Relaxed point defects in Sr2AuBi (Fm-3m)

Each is one defect in a periodic cell, named by the atoms that it adds and removes. Nearby atoms may have rearranged, and its site needn't be the most stable one. Unless it was free, the lattice is the bulk crystal's, which may come from another functional.

Bi in place of one Sr atom (Au12Bi13Sr23, charge -2, atomic moments summing to 0.6 μB), relaxed in r2SCAN+rVV10:
48
Lattice="-7.9091 0 -7.9091 -7.9091 7.9091 0 7.9091 7.9091 -7.9091" pbc="T T T"
Sr -5.857 9.942 -13.899
Sr -1.772 9.826 -13.832
Sr -5.98 14.123 -13.837
Au -3.93 7.918 -11.87
Bi -3.932 11.844 -11.876
Bi -0.162 7.717 -11.74
Au -7.938 11.924 -11.745
Au -0.148 11.94 -11.738
Au -3.851 15.632 -11.727
Sr 1.956 9.861 -10.309
Sr -9.81 6.049 -9.886
Sr -5.901 5.951 -9.919
Sr -9.844 9.892 -9.915
Sr -5.954 9.893 -9.905
Sr -5.959 1.987 -9.835
Sr -2.058 5.857 -9.759
Sr -1.991 9.819 -9.844
Sr -5.937 13.772 -9.848
Sr -1.978 13.811 -9.802
Bi -7.958 4.017 -7.956
Au -3.92 4.005 -7.97
Bi -11.829 7.897 -7.953
Au -7.973 7.969 -7.973
Au -0.131 15.696 -7.996
Au -11.826 4.11 -7.924
Au 0.003 7.846 -7.892
Bi 3.878 7.966 -7.924
Au -3.952 11.806 -7.854
Bi 0.08 11.787 -7.923
Bi -4.032 7.919 -7.847
Bi -7.894 11.778 -7.825
Bi -6.03 2.003 -6.443
Sr -2.008 13.772 -5.973
Sr -2.254 2.002 -5.914
Sr -5.887 5.668 -5.899
Sr -9.906 5.906 -5.92
Sr -1.923 5.943 -5.942
Sr 1.963 5.955 -5.931
Sr -5.972 9.815 -5.881
Sr -1.976 9.889 -5.946
Bi -7.918 7.876 -4
Bi 0.037 7.953 -4.008
Bi -3.972 11.837 -3.974
Au -0.035 4.018 -3.901
Au -3.971 7.929 -3.93
Bi -3.785 4.062 -3.822
Sr -1.972 1.916 -1.965
Sr -5.916 5.891 -1.966

Bi in place of one Sr atom (Au12Bi13Sr23, charge -4, atomic moments summing to 0.5 μB), relaxed in r2SCAN+rVV10:
48
Lattice="-7.9091 0 -7.9091 -7.9091 7.9091 0 7.9091 7.9091 -7.9091" pbc="T T T"
Sr -1.459 9.834 -13.854
Sr -5.981 14.265 -13.812
Au -3.895 7.847 -11.859
Bi -3.947 11.792 -11.898
Au -7.983 11.929 -11.71
Au -0.139 11.962 -11.737
Au -3.864 15.64 -11.73
Bi -0.205 7.673 -11.648
Sr 1.986 9.856 -10.339
Sr -5.936 5.966 -9.936
Sr -9.853 9.893 -9.91
Sr -5.977 9.899 -9.891
Sr -2.02 13.825 -9.865
Sr -2.134 5.832 -9.752
Sr -1.998 9.828 -9.842
Sr -5.918 13.776 -9.83
Sr -5.978 1.981 -9.494
Bi -8.083 4.146 -8.073
Au -7.924 7.96 -8.053
Au -0.137 15.653 -8.063
Bi -11.743 7.782 -8.033
Au -3.957 3.999 -7.921
Au 0.068 7.859 -7.921
Bi 3.949 7.958 -7.873
Bi 0.008 11.851 -7.911
Bi -0.03 3.901 -7.834
Bi -4.051 7.925 -7.824
Au -3.978 11.744 -7.848
Sr 2.107 10.019 -6.086
Bi -5.794 1.817 -6.05
Sr -2.365 1.978 -5.905
Sr -5.957 5.547 -5.921
Sr -9.924 5.878 -5.936
Sr -1.932 5.969 -5.938
Sr 1.951 5.973 -5.927
Sr -6.029 9.817 -5.868
Sr -2 9.912 -5.921
Sr -2.044 13.763 -5.905
Bi 0.09 8.04 -4.081
Au -0.038 4.073 -4
Bi -7.899 7.897 -3.995
Au -3.944 7.931 -3.952
Bi -4.055 11.776 -3.937
Bi -3.803 4.11 -3.832
Sr -1.866 6.122 -2.136
Sr -1.975 1.955 -1.981
Sr -5.921 5.89 -1.965
Au -3.903 4.036 -0.212

Bi in place of one Au atom (Au11Bi13Sr24, charge -2), loosely relaxed in r2SCAN+rVV10:
48
Lattice="-7.9091 0 -7.9091 -7.9091 7.9091 0 7.9091 7.9091 -7.9091" pbc="T T T"
Sr -1.967 9.873 -13.875
Sr -5.964 13.867 -13.862
Au -3.95 7.9 -11.85
Au 3.935 7.901 -11.866
Au -7.918 11.816 -11.877
Bi -3.966 11.846 -11.859
Au -0.008 11.848 -11.879
Bi -0.01 7.897 -11.754
Sr -1.995 5.947 -9.857
Sr -9.899 5.972 -9.899
Sr -5.932 5.957 -9.888
Sr -1.995 9.847 -9.87
Sr -9.857 9.877 -9.881
Sr -5.973 9.884 -9.863
Sr 1.958 9.903 -9.892
Sr -5.949 13.813 -9.878
Sr -1.98 13.866 -9.864
Au -3.954 3.973 -7.914
Bi -0.009 3.955 -7.913
Bi -7.915 4.086 -7.931
Bi -11.754 7.918 -7.904
Au -7.947 7.9 -7.912
Bi -3.962 7.91 -7.91
Au 0.033 7.91 -7.915
Bi 3.821 7.901 -7.917
Bi 7.899 7.91 -7.913
Bi -0.015 11.732 -7.894
Au -3.966 11.837 -7.903
Sr -5.955 1.95 -5.96
Sr -1.956 5.931 -5.958
Sr -5.935 5.972 -5.955
Sr -5.935 9.87 -5.964
Sr -1.962 13.849 -5.957
Sr -1.98 2.008 -5.947
Sr -9.89 5.912 -5.933
Sr 1.928 5.939 -5.941
Sr 1.969 9.847 -5.926
Sr -1.998 9.863 -5.932
Bi -7.924 7.918 -4.071
Bi -3.965 3.973 -3.966
Au -0.001 3.996 -3.96
Bi 3.945 3.956 -3.956
Bi -0.009 7.909 -3.958
Au -3.984 7.927 -3.946
Sr -1.969 1.95 -1.964
Sr 1.941 1.968 -1.956
Sr -5.964 5.947 -1.95
Au -3.961 3.959 -0.025

Bi in place of one Au atom (Au11Bi13Sr24, charge -1, atomic moments summing to 0.6 μB), relaxed in r2SCAN+rVV10:
48
Lattice="-7.9091 0 -7.9091 -7.9091 7.9091 0 7.9091 7.9091 -7.9091" pbc="T T T"
Sr -2.022 9.915 -13.857
Sr -5.944 13.851 -13.869
Au -3.954 7.902 -11.861
Au 3.939 7.903 -11.867
Au -7.921 11.821 -11.892
Bi -3.98 11.852 -11.854
Au -0.009 11.852 -11.876
Bi -0.024 7.914 -11.833
Sr -5.943 2.002 -9.857
Sr -5.926 5.938 -9.883
Sr -1.995 5.949 -9.876
Sr -9.862 9.882 -9.891
Sr -5.967 9.888 -9.862
Sr -1.996 9.854 -9.879
Sr 1.952 9.907 -9.909
Sr -5.964 13.817 -9.894
Sr -2.026 13.845 -9.861
Au 0.032 7.912 -8.007
Au -3.949 3.969 -7.913
Bi -0.009 3.955 -7.913
Bi -7.919 4.071 -7.913
Bi -11.738 7.907 -7.913
Bi -3.963 7.911 -7.911
Bi 3.806 7.911 -7.908
Bi 7.899 7.909 -7.912
Bi -0.011 11.745 -7.911
Au -3.975 11.841 -7.907
Au -7.948 7.902 -7.82
Sr -5.907 1.97 -5.961
Sr -1.962 5.929 -5.959
Sr -1.986 13.816 -5.965
Sr -1.964 2.002 -5.932
Sr -9.882 5.911 -5.916
Sr 1.931 5.934 -5.932
Sr -5.933 5.964 -5.945
Sr -5.935 9.869 -5.945
Sr -2.005 9.88 -5.938
Sr 1.954 9.862 -5.924
Bi -3.95 3.966 -3.971
Bi 3.946 3.956 -3.956
Bi -7.908 7.902 -3.991
Bi -0.009 7.91 -3.958
Au -0.002 3.993 -3.942
Au -3.98 7.92 -3.946
Sr -1.988 1.966 -1.956
Sr -5.909 5.903 -1.967
Sr -1.975 5.957 -1.991
Au -3.962 3.958 -0.018

Bi in place of one Au atom (Au11Bi13Sr24, charge +1, atomic moments summing to 0.6 μB), relaxed in r2SCAN+rVV10:
48
Lattice="-7.9091 0 -7.9091 -7.9091 7.9091 0 7.9091 7.9091 -7.9091" pbc="T T T"
Au -3.988 11.878 -15.802
Sr -6.023 13.776 -13.795
Sr -1.978 10.013 -13.748
Sr -9.84 13.693 -13.731
Au -3.917 7.868 -11.88
Bi -4.019 11.843 -11.855
Au 3.925 7.911 -11.849
Au -7.922 11.789 -11.766
Bi 0.007 7.907 -11.739
Sr -1.991 13.741 -10.007
Sr -5.923 5.949 -9.91
Sr -1.996 5.889 -9.868
Sr -9.922 9.856 -9.879
Sr -5.964 9.884 -9.869
Sr -1.984 9.86 -9.892
Sr 2.064 9.887 -9.887
Sr -5.887 13.809 -9.852
Au 0.329 8.009 -8.002
Au -3.985 3.978 -7.922
Bi -0.009 3.961 -7.902
Bi -7.926 4.077 -7.923
Bi -12.038 7.911 -7.92
Bi -3.914 7.907 -7.918
Bi 4.226 7.891 -7.9
Bi 7.682 7.883 -7.926
Bi -0.003 11.698 -7.912
Au -3.97 11.847 -7.9
Au -8.009 7.922 -7.819
Sr -2.041 2.002 -5.968
Sr -9.962 5.933 -5.977
Sr -5.934 5.966 -5.97
Sr -5.925 9.887 -5.973
Sr -5.963 2.013 -5.902
Sr -1.975 5.895 -5.927
Sr 2.012 5.94 -5.943
Sr 2.043 9.816 -5.929
Sr -2.01 9.874 -5.88
Bi -7.932 7.901 -4.091
Au -7.917 4.013 -4.021
Bi -3.982 3.988 -3.987
Bi -0.003 7.904 -3.976
Bi 3.911 3.93 -3.939
Au -0.039 4.088 -3.939
Au -4.003 7.927 -3.921
Sr -1.935 2.081 -2.09
Sr 1.886 2.04 -2.04
Sr -5.969 5.859 -2.032
Sr -2.037 5.999 -1.991

One Au vacancy (Au22Bi23Sr46, charge +1), relaxed in r2SCAN+rVV10:
91
Lattice="-7.9091 11.8637 -3.9546 -11.8637 -7.9091 3.9546 7.9091 3.9546 11.8637" pbc="T T T"
Sr -9.948 9.818 -1.909
Sr -5.876 9.826 -1.914
Bi -15.923 3.949 -0.003
Au -11.873 3.945 0.002
Bi -7.92 3.958 -0.007
Au -3.975 3.969 0
Bi -11.896 7.877 0.034
Au -7.913 7.9 0.015
Bi -3.934 7.877 0.021
Sr -13.833 -1.982 1.988
Sr -9.889 -1.985 1.984
Sr -5.928 -1.969 1.969
Sr -13.838 1.987 1.96
Sr -9.888 1.977 1.985
Sr -5.926 1.977 1.964
Sr -2.04 2.04 2.043
Sr -13.863 5.902 1.984
Sr -9.884 5.922 1.984
Sr -5.943 5.924 1.989
Sr -1.955 5.922 1.978
Sr -9.882 9.897 1.969
Sr -5.947 9.889 1.965
Bi 0.002 0.007 3.845
Au -11.859 0.001 3.944
Bi -7.906 -0.007 3.94
Au -11.868 7.91 3.948
Bi -3.976 11.845 3.928
Bi -11.865 -4.056 3.954
Au -7.899 -3.936 3.955
Au -3.962 0.003 3.97
Bi -11.871 3.94 3.96
Au -7.91 3.947 3.957
Au -15.806 3.951 3.976
Bi -3.976 3.969 3.979
Au 0.005 3.967 3.973
Bi -7.922 7.915 3.955
Au -3.951 7.91 3.953
Bi -0.001 7.909 3.954
Sr -9.9 -1.98 5.926
Sr -5.933 -1.97 5.932
Sr -13.849 1.967 5.938
Sr -9.873 1.974 5.928
Sr -5.932 1.962 5.93
Sr -1.96 1.977 5.931
Sr 1.958 1.964 5.93
Sr -13.823 5.946 5.933
Sr -9.905 5.933 5.932
Sr -5.932 5.948 5.934
Sr -1.992 5.935 5.935
Sr 1.984 5.943 5.925
Sr -5.932 9.88 5.932
Sr -1.965 9.89 5.937
Sr -2.044 13.778 5.878
Sr -9.82 -5.868 5.986
Bi -7.889 -3.935 7.935
Au -7.914 -0.001 7.91
Bi -3.943 -0.005 7.909
Au 0.003 0 7.917
Au -11.87 3.943 7.89
Bi -7.889 3.941 7.885
Au -3.955 3.962 7.907
Bi 0.007 3.969 7.903
Au 3.941 3.959 7.888
Au -7.903 7.907 7.894
Bi -3.959 7.917 7.923
Au -0.006 7.909 7.919
Au -3.966 11.846 7.908
Bi 0 11.965 7.909
Bi -11.866 7.903 8.019
Sr -9.825 5.87 9.821
Sr -5.918 -1.98 9.899
Sr -1.983 -1.987 9.894
Sr -9.91 1.987 9.886
Sr -5.922 1.986 9.875
Sr -1.981 1.988 9.88
Sr 1.999 2.008 9.879
Sr -5.938 5.933 9.9
Sr -1.977 5.932 9.879
Sr 1.973 5.923 9.903
Sr -5.936 9.879 9.895
Sr -1.976 9.894 9.88
Sr 1.967 9.892 9.875
Bi -7.931 0.033 11.842
Au -3.952 0.01 11.849
Bi 0.032 0.033 11.829
Au -7.89 3.941 11.863
Bi -3.945 3.951 11.871
Au 0.009 3.964 11.862
Bi 4.059 3.961 11.866
Sr -5.989 -1.916 13.777
Sr -1.916 -1.908 13.772

Au in place of one Bi atom (Au24Bi22Sr46, charge -1, atomic moments summing to 0.9 μB), relaxed in r2SCAN+rVV10:
92
Lattice="-7.9091 11.8637 -3.9546 -11.8637 -7.9091 3.9546 7.9091 3.9546 11.8637" pbc="T T T"
Sr -9.883 9.887 -1.983
Sr -5.927 9.889 -1.976
Bi -7.908 3.944 0.005
Au -3.957 3.933 0.005
Bi -15.812 3.953 0.005
Au -11.883 3.964 0.016
Bi -11.863 7.902 0.002
Au -7.904 7.902 0.001
Bi -3.954 7.91 0.003
Sr -13.855 -1.993 1.982
Sr -9.889 -1.989 1.986
Sr -5.938 -1.988 1.997
Sr -13.837 1.986 1.98
Sr -9.897 1.959 1.98
Sr -5.926 1.967 1.977
Sr -1.979 1.955 1.986
Sr -9.893 5.931 1.972
Sr -5.933 5.921 1.977
Sr -1.959 5.929 1.972
Sr -13.906 5.982 2.039
Sr -9.906 9.878 1.98
Sr -5.919 9.905 1.978
Au 0.137 3.945 3.944
Bi -7.91 7.906 3.95
Au -11.843 -7.897 3.971
Bi -11.87 -3.972 3.96
Au -11.858 -0.028 3.968
Bi -7.916 -0.011 3.955
Au -3.968 -0.022 3.979
Bi 0.005 -0.007 3.955
Au -7.915 3.948 3.959
Bi -3.957 3.947 3.959
Bi -11.866 3.953 3.954
Au -15.815 4.075 3.969
Au -12.002 7.909 3.964
Au -3.952 7.9 3.95
Bi -0.001 7.9 3.955
Bi -3.951 11.865 3.955
Au -7.919 -3.959 4.099
Sr -5.947 1.949 5.931
Sr -13.849 1.98 5.935
Sr -9.882 1.963 5.929
Sr -1.959 1.975 5.929
Sr 2.04 2.035 5.873
Sr -9.907 5.924 5.938
Sr -5.935 5.932 5.932
Sr -1.975 5.921 5.937
Sr 2.039 5.872 5.871
Sr -13.896 5.995 5.873
Sr -5.941 9.885 5.931
Sr -1.971 9.892 5.929
Sr -1.977 13.842 5.923
Sr -9.82 -5.877 5.988
Sr -9.834 -2.051 5.99
Sr -5.996 -2.044 5.989
Au 3.964 3.947 7.757
Au -7.911 -3.956 7.91
Au -7.917 -0.145 7.895
Bi -3.962 -0.003 7.908
Au 0.013 0.013 7.883
Bi -7.912 3.942 7.908
Au -3.966 3.949 7.907
Au -11.874 3.969 7.898
Bi -0.004 3.951 7.907
Bi -11.86 7.914 7.904
Au -7.908 7.919 7.907
Bi -3.96 7.909 7.905
Au 0.014 7.888 7.892
Au -3.953 11.868 7.91
Bi 0.006 11.861 7.91
Sr -5.999 -2.043 9.83
Sr -1.978 -1.966 9.878
Sr -9.894 1.958 9.884
Sr -5.94 1.964 9.885
Sr -1.983 1.967 9.891
Sr 1.981 1.979 9.867
Sr -9.875 5.938 9.883
Sr -5.944 5.921 9.889
Sr -1.981 5.933 9.887
Sr 1.969 5.919 9.877
Sr -5.927 9.89 9.898
Sr -1.978 9.874 9.885
Sr 1.986 9.887 9.885
Au -3.979 -0.021 11.849
Bi -7.918 -0.008 11.859
Bi 0.005 -0.002 11.865
Bi -3.963 3.946 11.863
Au -0.008 3.938 11.863
Bi 3.948 3.947 11.862
Au -7.912 3.951 11.863
Sr -5.937 -1.981 13.821
Sr -1.974 -1.985 13.86
